Relaxed structures: Fm-3m Au(100) on P4/nmm BiOCl(001)

9 cells of Au(100) on 5 of BiOCl(001), with [01-1] along [120]; the film is strained by −0.2% and −0.2% in the plane and +0.3% along its normal. The learned potential PET-MAD placed the film on the substrate, for up to three pairs of terminations. DFT then relaxed up to 6 Å on each side of the interface, with the rest of the substrate held and the rest of the film rigid, and the same atoms of each slab alone.

The interface (Au54Bi30Cl30O30), relaxed in r2SCAN+rVV10:
144
Lattice="3.8929 7.7858 0 -7.7858 3.8929 0 0 0 46.08" pbc="T T F"
Cl -5.84 3.897 6.579
Cl -1.947 3.897 6.579
Cl 1.946 3.897 6.579
Cl -1.947 7.79 6.579
Cl 1.946 7.79 6.579
Bi -0.005 1.946 7.955
Bi -3.898 5.839 7.955
Bi -0.005 5.839 7.955
Bi -3.898 9.732 7.955
Bi -0.005 9.732 7.955
O -0.001 0.004 9.209
O -1.948 1.949 9.208
O -3.894 3.897 9.209
O -0.001 3.897 9.209
O -5.841 5.842 9.208
O -1.948 5.842 9.208
O 1.945 5.842 9.208
O -3.894 7.79 9.209
O -0.001 7.79 9.209
O -1.948 9.735 9.208
Bi -5.841 3.898 10.458
Bi -1.949 3.898 10.458
Bi 1.944 3.898 10.458
Bi -1.949 7.79 10.458
Bi 1.944 7.79 10.458
Cl -3.893 1.946 11.797
Cl 0 1.947 11.797
Cl -3.893 5.839 11.797
Cl 0 5.839 11.797
Cl -3.893 9.732 11.797
Cl -5.839 3.893 13.972
Cl -1.947 3.893 13.972
Cl 1.947 3.893 13.972
Cl -1.947 7.786 13.972
Cl 1.947 7.786 13.972
Bi -3.893 1.946 15.302
Bi 0 1.947 15.302
Bi -3.893 5.839 15.302
Bi 0 5.839 15.302
Bi -3.893 9.732 15.302
O 0 0 16.561
O -1.947 1.946 16.561
O -3.893 3.893 16.561
O 0 3.893 16.561
O -5.839 5.839 16.561
O -1.947 5.839 16.561
O 1.947 5.839 16.561
O -3.893 7.786 16.561
O 0 7.786 16.561
O -1.946 9.732 16.561
Bi -5.839 3.893 17.819
Bi -1.947 3.893 17.819
Bi 1.947 3.893 17.819
Bi -1.947 7.786 17.819
Bi 1.947 7.786 17.819
Cl -3.893 1.946 19.149
Cl 0 1.947 19.149
Cl -3.893 5.839 19.149
Cl 0 5.839 19.149
Cl -3.893 9.732 19.149
Cl -5.839 3.893 21.324
Cl -1.947 3.893 21.324
Cl 1.947 3.893 21.324
Cl -1.947 7.786 21.324
Cl 1.947 7.786 21.324
Bi -3.893 1.949 22.653
Bi 0.002 1.947 22.651
Bi -3.892 5.839 22.655
Bi -0.003 5.841 22.653
Bi -3.895 9.73 22.652
O -1.944 1.948 23.899
O -3.892 3.893 23.902
O 0 3.894 23.902
O -5.839 5.838 23.901
O -1.946 5.84 23.903
O 1.944 5.839 23.899
O -3.894 7.785 23.903
O -0.001 7.789 23.899
O 3.893 7.785 23.898
O -1.948 9.732 23.902
Bi -5.845 3.893 25.153
Bi -1.947 3.887 25.155
Bi 1.944 3.896 25.154
Bi -1.942 7.788 25.155
Bi 1.948 7.786 25.151
Cl 0.006 1.938 26.472
Cl -3.886 1.951 26.475
Cl -3.894 5.834 26.467
Cl 0.001 5.853 26.474
Cl -3.908 9.73 26.472
Au 0.083 0.369 29.31
Au -2.494 1.67 29.308
Au -5.142 2.982 29.304
Au 1.38 3 29.303
Au -1.229 4.246 29.301
Au -3.807 5.561 29.312
Au 2.665 5.557 29.307
Au 0.079 6.886 29.306
Au -2.493 8.161 29.299
Au -0.564 2.324 31.31
Au -3.172 3.618 31.298
Au -5.76 4.928 31.298
Au 0.721 4.923 31.303
Au -1.865 6.212 31.299
Au -4.454 7.514 31.299
Au 2.027 7.511 31.297
Au -0.567 8.818 31.304
Au -3.167 10.103 31.308
Au 0.08 0.376 33.337
Au -2.516 1.674 33.337
Au -5.111 2.973 33.338
Au 1.379 2.973 33.339
Au -1.219 4.27 33.339
Au -3.813 5.567 33.335
Au 2.674 5.567 33.336
Au 0.08 6.865 33.336
Au -2.515 8.161 33.34
Au -0.57 2.321 35.381
Au -3.165 3.618 35.381
Au -5.761 4.916 35.381
Au 0.728 4.916 35.381
Au -1.868 6.214 35.381
Au -4.463 7.511 35.381
Au 2.025 7.511 35.381
Au -0.57 8.809 35.381
Au -3.165 10.107 35.381
Au 0.072 0.363 37.456
Au -2.524 1.661 37.456
Au -5.119 2.959 37.456
Au 1.369 2.959 37.456
Au -1.226 4.256 37.456
Au -3.821 5.554 37.456
Au 2.667 5.554 37.456
Au 0.072 6.852 37.456
Au -2.524 8.149 37.456
Au -0.576 2.31 39.502
Au -3.171 3.608 39.502
Au -5.766 4.905 39.502
Au 0.722 4.905 39.502
Au -1.873 6.203 39.502
Au -4.469 7.501 39.502
Au 2.019 7.501 39.502
Au -0.576 8.798 39.502
Au -3.171 10.096 39.502

The strained slab of Fm-3m Au(100) alone (Au54), relaxed in r2SCAN+rVV10:
54
Lattice="3.8929 7.7858 0 -7.7858 3.8929 0 0 0 24" pbc="T T F"
Au 0.08 0.379 6.955
Au -2.515 1.677 6.955
Au -5.11 2.974 6.955
Au 1.379 2.973 6.955
Au -1.216 4.271 6.955
Au -3.812 5.569 6.955
Au 2.675 5.569 6.955
Au 0.08 6.867 6.955
Au -2.515 8.165 6.955
Au -0.569 2.326 8.951
Au -3.165 3.624 8.951
Au -5.76 4.921 8.951
Au 0.728 4.922 8.951
Au -1.867 6.219 8.95
Au -4.463 7.517 8.951
Au 2.025 7.517 8.951
Au -0.57 8.815 8.951
Au -3.166 10.112 8.951
Au 0.077 0.383 10.988
Au -2.519 1.681 10.988
Au -5.114 2.978 10.988
Au 1.375 2.978 10.988
Au -1.221 4.276 10.988
Au -3.816 5.573 10.988
Au 2.672 5.574 10.988
Au 0.076 6.871 10.988
Au -2.519 8.169 10.988
Au -0.575 2.331 13.036
Au -3.17 3.628 13.036
Au -5.765 4.926 13.036
Au 0.723 4.926 13.036
Au -1.872 6.224 13.036
Au -4.468 7.521 13.036
Au 2.021 7.521 13.036
Au -0.575 8.819 13.036
Au -3.17 10.117 13.036
Au 0.067 0.373 15.111
Au -2.528 1.671 15.111
Au -5.124 2.969 15.111
Au 1.365 2.969 15.111
Au -1.231 4.266 15.111
Au -3.826 5.564 15.111
Au 2.662 5.564 15.111
Au 0.067 6.862 15.111
Au -2.528 8.159 15.111
Au -0.58 2.32 17.157
Au -3.176 3.618 17.157
Au -5.771 4.915 17.157
Au 0.717 4.915 17.157
Au -1.878 6.213 17.157
Au -4.473 7.511 17.157
Au 2.015 7.511 17.157
Au -0.58 8.808 17.157
Au -3.176 10.106 17.157
